Relaxed crystal structures

MgTa2N (P63/mmc), relaxed in r2SCAN:
{"group": "P6_3/mmc", "cell": {"a": 3.051, "c": 14.893}, "sites": [["N", "2a", 0, 0, 0], ["Mg", "2d", "1/3", "2/3", 0.75], ["Ta", "4f", "1/3", "2/3", 0.0849]]}

Mg2TaRu (P4/nmm), relaxed in r2SCAN:
{"group": "P4/nmm", "origin": 2, "cell": {"a": 3.174, "c": 14.413}, "sites": [["Ta", "2c", 0.25, 0.25, 0.0637], ["Ru", "2c", 0.25, 0.25, 0.839], ["Mg", "2c", 0.25, 0.25, 0.2759], ["Mg", "2c", 0.25, 0.25, 0.5754]]}

NaMgTaIr (P4/nmm), relaxed in r2SCAN:
{"group": "P4/nmm", "origin": 2, "cell": {"a": 3.118, "c": 17.297}, "sites": [["Ta", "2c", 0.25, 0.25, 0.0551], ["Ir", "2c", 0.25, 0.25, 0.8569], ["Mg", "2c", 0.25, 0.25, 0.2427], ["Na", "2c", 0.25, 0.25, 0.5906]]}

NaMg2Ta3Re2 (P4/mmm), relaxed in r2SCAN:
{"group": "P4/mmm", "cell": {"a": 3.252, "c": 14.801}, "sites": [["Ta", "1a", 0, 0, 0], ["Ta", "2h", 0.5, 0.5, 0.1162], ["Re", "2g", 0, 0, 0.2087], ["Mg", "2h", 0.5, 0.5, 0.3226], ["Na", "1b", 0, 0, 0.5]]}

NaMg2Ta3Re2 (P4/mmm), relaxed in r2SCAN:
{"group": "P4/mmm", "cell": {"a": 3.181, "c": 15.515}, "sites": [["Ta", "1a", 0, 0, 0], ["Re", "2h", 0.5, 0.5, 0.1034], ["Ta", "2g", 0, 0, 0.2022], ["Mg", "2h", 0.5, 0.5, 0.3288], ["Na", "1b", 0, 0, 0.5]]}

NaMg2Hf2Ta11 (P4/mmm), relaxed in r2SCAN:
{"group": "P4/mmm", "cell": {"a": 3.298, "c": 29.643}, "sites": [["Ta", "1a", 0, 0, 0], ["Ta", "2h", 0.5, 0.5, 0.0562], ["Ta", "2g", 0, 0, 0.1115], ["Ta", "2h", 0.5, 0.5, 0.1675], ["Ta", "2g", 0, 0, 0.224], ["Ta", "2h", 0.5, 0.5, 0.2783], ["Hf", "2g", 0, 0, 0.3381], ["Mg", "2h", 0.5, 0.5, 0.4137], ["Na", "1b", 0, 0, 0.5]]}

NaMg4Ta4WRu2 (P4/mmm), relaxed in r2SCAN:
{"group": "P4/mmm", "cell": {"a": 3.205, "c": 22.358}, "sites": [["W", "1a", 0, 0, 0], ["Ta", "2h", 0.5, 0.5, 0.0711], ["Ta", "2g", 0, 0, 0.1516], ["Ru", "2h", 0.5, 0.5, 0.2142], ["Mg", "2g", 0, 0, 0.2872], ["Mg", "2h", 0.5, 0.5, 0.3823], ["Na", "1b", 0, 0, 0.5]]}

NaMg4Ta4WRu2 (P4/mmm), relaxed in PBEsol:
{"group": "P4/mmm", "cell": {"a": 3.186, "c": 22.352}, "sites": [["W", "1a", 0, 0, 0], ["Ta", "2h", 0.5, 0.5, 0.0708], ["Ta", "2g", 0, 0, 0.1503], ["Ru", "2h", 0.5, 0.5, 0.2126], ["Mg", "2g", 0, 0, 0.286], ["Mg", "2h", 0.5, 0.5, 0.3821], ["Na", "1b", 0, 0, 0.5]]}

NaMg4Nb4WRu2 (P4/mmm), relaxed in r2SCAN:
{"group": "P4/mmm", "cell": {"a": 3.204, "c": 22.434}, "sites": [["W", "1a", 0, 0, 0], ["Nb", "2h", 0.5, 0.5, 0.0713], ["Nb", "2g", 0, 0, 0.1513], ["Ru", "2h", 0.5, 0.5, 0.2139], ["Mg", "2g", 0, 0, 0.2868], ["Mg", "2h", 0.5, 0.5, 0.3822], ["Na", "1b", 0, 0, 0.5]]}

Na3Mg2Nb9Ru2 (P4/mmm), relaxed in r2SCAN:
{"group": "P4/mmm", "cell": {"a": 3.252, "c": 30.883}, "sites": [["Nb", "1a", 0, 0, 0], ["Nb", "2h", 0.5, 0.5, 0.0545], ["Nb", "2g", 0, 0, 0.1091], ["Nb", "2h", 0.5, 0.5, 0.1617], ["Nb", "2g", 0, 0, 0.2189], ["Ru", "2h", 0.5, 0.5, 0.2636], ["Mg", "2g", 0, 0, 0.3166], ["Na", "2h", 0.5, 0.5, 0.4017], ["Na", "1b", 0, 0, 0.5]]}

NaMg2Nb3WRu (P4/nmm), relaxed in r2SCAN:
{"group": "P4/nmm", "origin": 2, "cell": {"a": 3.219, "c": 30.317}, "sites": [["Nb", "2c", 0.25, 0.25, 0.0288], ["W", "2c", 0.25, 0.25, 0.918], ["Nb", "2c", 0.25, 0.25, 0.1341], ["Nb", "2c", 0.25, 0.25, 0.8071], ["Ru", "2c", 0.25, 0.25, 0.239], ["Mg", "2c", 0.25, 0.25, 0.7072], ["Mg", "2c", 0.25, 0.25, 0.3629], ["Na", "2c", 0.25, 0.25, 0.5505]]}

Na2Mg5HfTa4Ru4 (P4mm), relaxed in PBEsol:
{"group": "P4mm", "cell": {"a": 3.172, "c": 30.915}, "sites": [["Hf", "1a", 0, 0, 0], ["Ru", "1b", 0.5, 0.5, 0.0527], ["Ta", "1a", 0, 0, 0.103], ["Ta", "1b", 0.5, 0.5, 0.1603], ["Ru", "1a", 0, 0, 0.2052], ["Mg", "1b", 0.5, 0.5, 0.2592], ["Mg", "1a", 0, 0, 0.3294], ["Mg", "1b", 0.5, 0.5, 0.4011], ["Na", "1a", 0, 0, 0.4858], ["Na", "1b", 0.5, 0.5, 0.5843], ["Mg", "1a", 0, 0, 0.6698], ["Mg", "1b", 0.5, 0.5, 0.7406], ["Ru", "1a", 0, 0, 0.7949], ["Ta", "1b", 0.5, 0.5, 0.8398], ["Ta", "1a", 0, 0, 0.897], ["Ru", "1b", 0.5, 0.5, 0.9472]]}

Na2Mg5HfTa4Ru4 (P4mm), relaxed in r2SCAN:
{"group": "P4mm", "cell": {"a": 3.188, "c": 30.933}, "sites": [["Hf", "1a", 0, 0, 0], ["Ru", "1b", 0.5, 0.5, 0.0529], ["Ta", "1a", 0, 0, 0.1038], ["Ta", "1b", 0.5, 0.5, 0.1616], ["Ru", "1a", 0, 0, 0.207], ["Mg", "1b", 0.5, 0.5, 0.2603], ["Mg", "1a", 0, 0, 0.3291], ["Mg", "1b", 0.5, 0.5, 0.4002], ["Na", "1a", 0, 0, 0.485], ["Na", "1b", 0.5, 0.5, 0.5843], ["Mg", "1a", 0, 0, 0.6697], ["Mg", "1b", 0.5, 0.5, 0.7395], ["Ru", "1a", 0, 0, 0.7932], ["Ta", "1b", 0.5, 0.5, 0.8385], ["Ta", "1a", 0, 0, 0.8962], ["Ru", "1b", 0.5, 0.5, 0.9471]]}

Na2Mg5HfTa4Ru4 (I4mm), relaxed in r2SCAN:
{"group": "I4mm", "cell": {"a": 3.186, "c": 62.579}, "sites": [["Na", "2a", 0, 0, 0], ["Na", "2a", 0, 0, 0.0545], ["Mg", "2a", 0, 0, 0.1313], ["Mg", "2a", 0, 0, 0.3889], ["Mg", "2a", 0, 0, 0.4581], ["Mg", "2a", 0, 0, 0.5967], ["Mg", "2a", 0, 0, 0.923], ["Hf", "2a", 0, 0, 0.7602], ["Ta", "2a", 0, 0, 0.1803], ["Ta", "2a", 0, 0, 0.3401], ["Ta", "2a", 0, 0, 0.7089], ["Ta", "2a", 0, 0, 0.8115], ["Ru", "2a", 0, 0, 0.234], ["Ru", "2a", 0, 0, 0.2863], ["Ru", "2a", 0, 0, 0.6579], ["Ru", "2a", 0, 0, 0.8625]]}
